Relaxed structures from a DFT study of the reaction SiHCl3(g) → SiHCl2* + Cl* (dissociative adsorption) at the two atoms of one dimer (bare Si and bare Si) on otherwise H-covered Si(001)-2×1, with one As atom just under the site

They can include metastable forms and reference structures, such as a clean host or a free molecule. Learned potentials proposed many of the starting structures, and made any amorphous part.

A slab (AsCl3H47Si112, net moment 1 μB), relaxed in r2SCAN+rVV10 with the first 64 atoms held:
163
Lattice="15.3748 0 0 0 15.3748 0 0 0 27.5" pbc="T T F"
H 1.922 0.789 6
H 5.766 0.789 6
H 9.609 0.789 6
H 13.453 0.789 6
H 1.922 3.055 6
H 5.766 3.055 6
H 9.609 3.055 6
H 13.453 3.055 6
H 1.922 4.633 6
H 5.766 4.633 6
H 9.609 4.633 6
H 13.453 4.633 6
H 1.922 6.899 6
H 5.766 6.899 6
H 9.609 6.899 6
H 13.453 6.899 6
H 1.922 8.476 6
H 5.766 8.476 6
H 9.609 8.476 6
H 13.453 8.476 6
H 1.922 10.742 6
H 5.766 10.742 6
H 9.609 10.742 6
H 13.453 10.742 6
H 1.922 12.32 6
H 5.766 12.32 6
H 9.609 12.32 6
H 13.453 12.32 6
H 1.922 14.586 6
H 5.766 14.586 6
H 9.609 14.586 6
H 13.453 14.586 6
Si 1.922 1.922 6.968
Si 5.766 1.922 6.968
Si 9.609 1.922 6.968
Si 13.453 1.922 6.968
Si 1.922 5.766 6.968
Si 5.766 5.766 6.968
Si 9.609 5.766 6.968
Si 13.453 5.766 6.968
Si 1.922 9.609 6.968
Si 5.766 9.609 6.968
Si 9.609 9.609 6.968
Si 13.453 9.609 6.968
Si 1.922 13.453 6.968
Si 5.766 13.453 6.968
Si 9.609 13.453 6.968
Si 13.453 13.453 6.968
Si 0 1.922 8.327
Si 3.844 1.922 8.327
Si 7.687 1.922 8.327
Si 11.531 1.922 8.327
Si 0 5.766 8.327
Si 3.844 5.766 8.327
Si 7.687 5.766 8.327
Si 11.531 5.766 8.327
Si 0 9.609 8.327
Si 3.844 9.609 8.327
Si 7.687 9.609 8.327
Si 11.531 9.609 8.327
Si 0 13.453 8.327
Si 3.844 13.453 8.327
Si 7.687 13.453 8.327
Si 11.531 13.453 8.327
Si 3.873 -0.001 9.684
Si 7.653 0 9.683
Si 11.564 0 9.684
Si 15.339 0 9.685
Si 3.867 3.843 9.68
Si 7.652 3.842 9.674
Si 11.566 3.845 9.685
Si 15.338 3.845 9.686
Si 3.876 7.687 9.685
Si 7.66 7.687 9.683
Si 11.568 7.687 9.685
Si 15.343 7.687 9.687
Si 3.882 11.53 9.688
Si 7.657 11.533 9.684
Si 11.565 11.532 9.686
Si 15.341 11.531 9.686
Si 9.601 3.83 10.948
Si 1.918 3.843 10.961
Si 1.924 7.69 10.962
Si 9.613 7.713 10.96
Si 1.923 11.53 10.957
Si 9.609 11.53 10.957
Si 1.919 15.373 10.959
Si 9.607 15.368 10.956
Si 13.451 0 11.129
Si 5.764 3.821 11.109
Si 13.45 3.851 11.135
Si 5.771 7.71 11.123
Si 13.455 7.694 11.131
Si 5.773 11.523 11.131
Si 13.453 11.529 11.131
Si 5.763 15.364 11.123
Si 9.655 5.767 12.235
Si 1.915 1.92 12.275
Si 9.607 1.915 12.269
Si 1.931 5.766 12.276
Si 1.928 9.612 12.28
Si 9.603 9.622 12.292
Si 9.608 13.45 12.274
Si 1.921 13.45 12.275
Si 5.751 1.911 12.522
Si 13.449 1.925 12.53
Si 5.734 5.755 12.474
Si 13.45 5.778 12.537
Si 13.45 9.609 12.54
Si 5.77 13.446 12.53
Si 13.45 13.453 12.531
Si 5.803 9.614 12.553
As 7.812 5.843 13.746
Si 0.106 1.923 13.773
Si 3.727 1.917 13.768
Si 7.783 1.912 13.75
Si 11.414 1.926 13.767
Si 0.117 5.771 13.776
Si 3.747 5.762 13.782
Si 11.411 5.804 13.786
Si 7.826 9.521 13.812
Si 0.113 9.609 13.774
Si 3.753 9.615 13.76
Si 11.421 9.61 13.779
Si 0.108 13.45 13.769
Si 3.736 13.449 13.766
Si 7.799 13.434 13.773
Si 11.417 13.451 13.77
Si 8.398 3.846 14.943
Si 10.629 7.711 14.904
Si 10.81 0.002 14.986
Si 0.718 3.845 14.993
Si 3.129 3.838 14.994
Si 10.804 3.859 14.971
Si 0.755 7.691 14.984
Si 3.16 7.697 14.986
Si 0.722 11.53 14.993
Si 3.131 11.528 14.989
Si 8.399 11.496 14.986
Si 10.809 11.532 14.993
Si 0.716 15.372 14.989
Si 3.124 15.369 14.988
Si 8.402 15.37 14.988
Si 8.238 7.697 15.334
H 7.802 3.986 16.302
H 13.234 6.34 16.347
H 3.662 0.001 16.381
H 7.864 0.011 16.38
H 11.343 0.012 16.38
H 0.184 3.849 16.388
H 3.666 3.836 16.386
H 11.291 3.847 16.381
H 0.263 7.684 16.391
H 3.689 7.69 16.381
H 0.188 11.534 16.387
H 3.669 11.532 16.381
H 7.877 11.531 16.385
H 11.346 11.549 16.386
H 0.182 15.373 16.383
Cl 13.115 8.961 17.562
Si 13.028 6.93 17.676
Cl 11.224 6.365 18.417
Cl 14.489 6.266 18.925

A slab (AsCl3H47Si112, net moment 1 μB), relaxed in r2SCAN+rVV10 with the first 64 atoms held:
163
Lattice="15.3748 0 0 0 15.3748 0 0 0 27.5" pbc="T T F"
H 1.922 0.789 6
H 5.766 0.789 6
H 9.609 0.789 6
H 13.453 0.789 6
H 1.922 3.055 6
H 5.766 3.055 6
H 9.609 3.055 6
H 13.453 3.055 6
H 1.922 4.633 6
H 5.766 4.633 6
H 9.609 4.633 6
H 13.453 4.633 6
H 1.922 6.899 6
H 5.766 6.899 6
H 9.609 6.899 6
H 13.453 6.899 6
H 1.922 8.476 6
H 5.766 8.476 6
H 9.609 8.476 6
H 13.453 8.476 6
H 1.922 10.742 6
H 5.766 10.742 6
H 9.609 10.742 6
H 13.453 10.742 6
H 1.922 12.32 6
H 5.766 12.32 6
H 9.609 12.32 6
H 13.453 12.32 6
H 1.922 14.586 6
H 5.766 14.586 6
H 9.609 14.586 6
H 13.453 14.586 6
Si 1.922 1.922 6.968
Si 5.766 1.922 6.968
Si 9.609 1.922 6.968
Si 13.453 1.922 6.968
Si 1.922 5.766 6.968
Si 5.766 5.766 6.968
Si 9.609 5.766 6.968
Si 13.453 5.766 6.968
Si 1.922 9.609 6.968
Si 5.766 9.609 6.968
Si 9.609 9.609 6.968
Si 13.453 9.609 6.968
Si 1.922 13.453 6.968
Si 5.766 13.453 6.968
Si 9.609 13.453 6.968
Si 13.453 13.453 6.968
Si 0 1.922 8.327
Si 3.844 1.922 8.327
Si 7.687 1.922 8.327
Si 11.531 1.922 8.327
Si 0 5.766 8.327
Si 3.844 5.766 8.327
Si 7.687 5.766 8.327
Si 11.531 5.766 8.327
Si 0 9.609 8.327
Si 3.844 9.609 8.327
Si 7.687 9.609 8.327
Si 11.531 9.609 8.327
Si 0 13.453 8.327
Si 3.844 13.453 8.327
Si 7.687 13.453 8.327
Si 11.531 13.453 8.327
Si 3.873 -0.001 9.683
Si 7.652 0 9.683
Si 11.563 0 9.684
Si 15.339 0 9.685
Si 3.868 3.843 9.68
Si 7.653 3.842 9.675
Si 11.566 3.844 9.684
Si 15.339 3.845 9.685
Si 3.876 7.687 9.685
Si 7.661 7.688 9.684
Si 11.568 7.687 9.685
Si 15.343 7.687 9.686
Si 3.881 11.529 9.689
Si 7.655 11.533 9.683
Si 11.564 11.532 9.685
Si 15.341 11.531 9.685
Si 9.603 3.831 10.949
Si 1.92 3.842 10.961
Si 1.924 7.69 10.962
Si 9.614 7.714 10.962
Si 1.922 11.528 10.959
Si 9.607 11.531 10.955
Si 1.919 15.371 10.959
Si 9.607 15.372 10.955
Si 13.451 0.001 11.129
Si 5.765 3.822 11.111
Si 13.451 3.848 11.132
Si 5.771 7.71 11.123
Si 13.455 7.695 11.13
Si 5.772 11.521 11.133
Si 13.453 11.529 11.129
Si 5.763 15.364 11.122
Si 9.66 5.768 12.237
Si 1.916 1.918 12.274
Si 9.608 1.917 12.271
Si 1.932 5.765 12.274
Si 1.925 9.61 12.282
Si 9.604 9.625 12.292
Si 1.92 13.449 12.275
Si 9.604 13.452 12.27
Si 5.752 1.91 12.521
Si 13.449 1.925 12.532
Si 5.733 5.758 12.476
Si 13.454 5.774 12.532
Si 13.45 9.611 12.539
Si 5.767 13.446 12.529
Si 13.451 13.453 12.528
Si 5.801 9.611 12.557
As 7.814 5.844 13.745
Si 0.107 1.92 13.772
Si 3.727 1.916 13.768
Si 7.783 1.913 13.751
Si 11.415 1.927 13.772
Si 0.118 5.768 13.771
Si 3.745 5.764 13.784
Si 11.421 5.797 13.785
Si 7.827 9.519 13.812
Si 0.111 9.605 13.778
Si 3.749 9.61 13.764
Si 11.421 9.613 13.778
Si 0.107 13.448 13.77
Si 3.734 13.448 13.767
Si 7.797 13.436 13.771
Si 11.416 13.456 13.761
Si 8.396 3.847 14.943
Si 10.644 7.704 14.891
Si 10.809 0 14.986
Si 0.72 3.843 14.989
Si 3.13 3.836 14.991
Si 10.802 3.861 14.977
Si 0.736 7.684 14.993
Si 3.143 7.695 14.991
Si 0.721 11.529 14.993
Si 3.13 11.527 14.989
Si 8.396 11.498 14.983
Si 10.804 11.541 14.984
Si 0.715 15.37 14.989
Si 3.124 15.368 14.988
Si 8.402 15.37 14.988
Si 8.258 7.693 15.329
H 7.798 3.989 16.301
H 3.661 0 16.381
H 7.864 0.01 16.38
H 11.344 0.002 16.38
H 0.189 3.846 16.384
H 3.666 3.835 16.384
H 11.281 3.86 16.39
H 0.223 7.662 16.393
H 3.679 7.687 16.383
H 0.188 11.534 16.388
H 3.667 11.532 16.382
H 7.881 11.531 16.385
H 11.34 11.586 16.377
H 0.182 15.373 16.383
Cl 13.207 9.225 17.395
H 10.317 9.364 17.453
Si 11.413 8.876 18.296
Cl 11.199 6.885 18.636
Cl 11.375 9.871 20.069

A slab (AsCl3H47Si112, net moment 1 μB), relaxed in r2SCAN+rVV10 with the first 64 atoms held:
163
Lattice="15.3748 0 0 0 15.3748 0 0 0 27.5" pbc="T T F"
H 1.922 0.789 6
H 5.766 0.789 6
H 9.609 0.789 6
H 13.453 0.789 6
H 1.922 3.055 6
H 5.766 3.055 6
H 9.609 3.055 6
H 13.453 3.055 6
H 1.922 4.633 6
H 5.766 4.633 6
H 9.609 4.633 6
H 13.453 4.633 6
H 1.922 6.899 6
H 5.766 6.899 6
H 9.609 6.899 6
H 13.453 6.899 6
H 1.922 8.476 6
H 5.766 8.476 6
H 9.609 8.476 6
H 13.453 8.476 6
H 1.922 10.742 6
H 5.766 10.742 6
H 9.609 10.742 6
H 13.453 10.742 6
H 1.922 12.32 6
H 5.766 12.32 6
H 9.609 12.32 6
H 13.453 12.32 6
H 1.922 14.586 6
H 5.766 14.586 6
H 9.609 14.586 6
H 13.453 14.586 6
Si 1.922 1.922 6.968
Si 5.766 1.922 6.968
Si 9.609 1.922 6.968
Si 13.453 1.922 6.968
Si 1.922 5.766 6.968
Si 5.766 5.766 6.968
Si 9.609 5.766 6.968
Si 13.453 5.766 6.968
Si 1.922 9.609 6.968
Si 5.766 9.609 6.968
Si 9.609 9.609 6.968
Si 13.453 9.609 6.968
Si 1.922 13.453 6.968
Si 5.766 13.453 6.968
Si 9.609 13.453 6.968
Si 13.453 13.453 6.968
Si 0 1.922 8.327
Si 3.844 1.922 8.327
Si 7.687 1.922 8.327
Si 11.531 1.922 8.327
Si 0 5.766 8.327
Si 3.844 5.766 8.327
Si 7.687 5.766 8.327
Si 11.531 5.766 8.327
Si 0 9.609 8.327
Si 3.844 9.609 8.327
Si 7.687 9.609 8.327
Si 11.531 9.609 8.327
Si 0 13.453 8.327
Si 3.844 13.453 8.327
Si 7.687 13.453 8.327
Si 11.531 13.453 8.327
Si 3.873 -0.001 9.683
Si 7.652 0.001 9.681
Si 11.563 0 9.684
Si 15.339 0.001 9.684
Si 3.869 3.843 9.679
Si 7.653 3.842 9.675
Si 11.566 3.844 9.683
Si 15.339 3.845 9.685
Si 3.877 7.688 9.685
Si 7.661 7.688 9.685
Si 11.568 7.687 9.685
Si 15.343 7.687 9.687
Si 3.881 11.529 9.689
Si 7.656 11.532 9.685
Si 11.564 11.532 9.686
Si 15.341 11.531 9.686
Si 9.603 3.832 10.948
Si 1.92 3.842 10.96
Si 1.925 7.691 10.962
Si 9.615 7.716 10.963
Si 1.923 11.527 10.959
Si 9.609 11.529 10.959
Si 1.918 15.371 10.958
Si 9.605 15.372 10.953
Si 13.451 0.002 11.128
Si 5.764 3.822 11.11
Si 13.45 3.849 11.132
Si 5.771 7.711 11.124
Si 13.454 7.696 11.131
Si 5.773 11.52 11.134
Si 13.453 11.529 11.13
Si 5.762 15.364 11.121
Si 9.659 5.769 12.235
Si 1.916 1.919 12.273
Si 9.607 1.917 12.269
Si 1.933 5.765 12.274
Si 1.926 9.61 12.283
Si 9.604 9.623 12.3
Si 1.92 13.45 12.275
Si 9.602 13.454 12.268
Si 5.751 1.91 12.52
Si 13.448 1.926 12.53
Si 5.734 5.758 12.475
Si 13.452 5.775 12.532
Si 13.449 9.611 12.542
Si 5.768 13.447 12.529
Si 13.449 13.454 12.527
Si 5.803 9.611 12.561
Si 7.782 1.911 13.748
As 7.814 5.845 13.743
Si 0.106 1.92 13.771
Si 3.727 1.915 13.767
Si 11.413 1.928 13.77
Si 0.117 5.768 13.77
Si 3.745 5.764 13.784
Si 11.418 5.803 13.787
Si 7.828 9.519 13.822
Si 0.111 9.605 13.779
Si 3.749 9.61 13.766
Si 11.424 9.618 13.789
Si 0.106 13.449 13.768
Si 3.735 13.448 13.766
Si 7.797 13.435 13.771
Si 11.414 13.457 13.757
Si 8.394 3.846 14.938
Si 10.641 7.71 14.906
Si 10.809 0.001 14.983
Si 0.72 3.843 14.987
Si 3.13 3.836 14.991
Si 10.799 3.862 14.971
Si 0.736 7.683 14.993
Si 3.143 7.695 14.992
Si 0.722 11.53 14.992
Si 3.13 11.528 14.989
Si 8.399 11.5 14.988
Si 10.807 11.549 14.99
Si 0.715 15.37 14.988
Si 3.124 15.368 14.987
Si 8.402 15.37 14.986
Si 8.248 7.688 15.34
H 7.798 3.988 16.297
H 3.661 0 16.38
H 7.864 0.012 16.378
H 11.344 0.004 16.376
H 0.188 3.846 16.382
H 3.665 3.833 16.384
H 11.276 3.861 16.385
H 0.219 7.659 16.392
H 3.678 7.686 16.385
H 0.191 11.54 16.388
H 3.666 11.535 16.382
H 7.878 11.542 16.388
H 11.348 11.606 16.376
H 0.181 15.372 16.382
Cl 13.284 9.411 17.433
H 11.68 7.076 17.954
Cl 10.075 9.453 18.3
Si 11.827 8.44 18.472
Cl 12.354 8.368 20.434
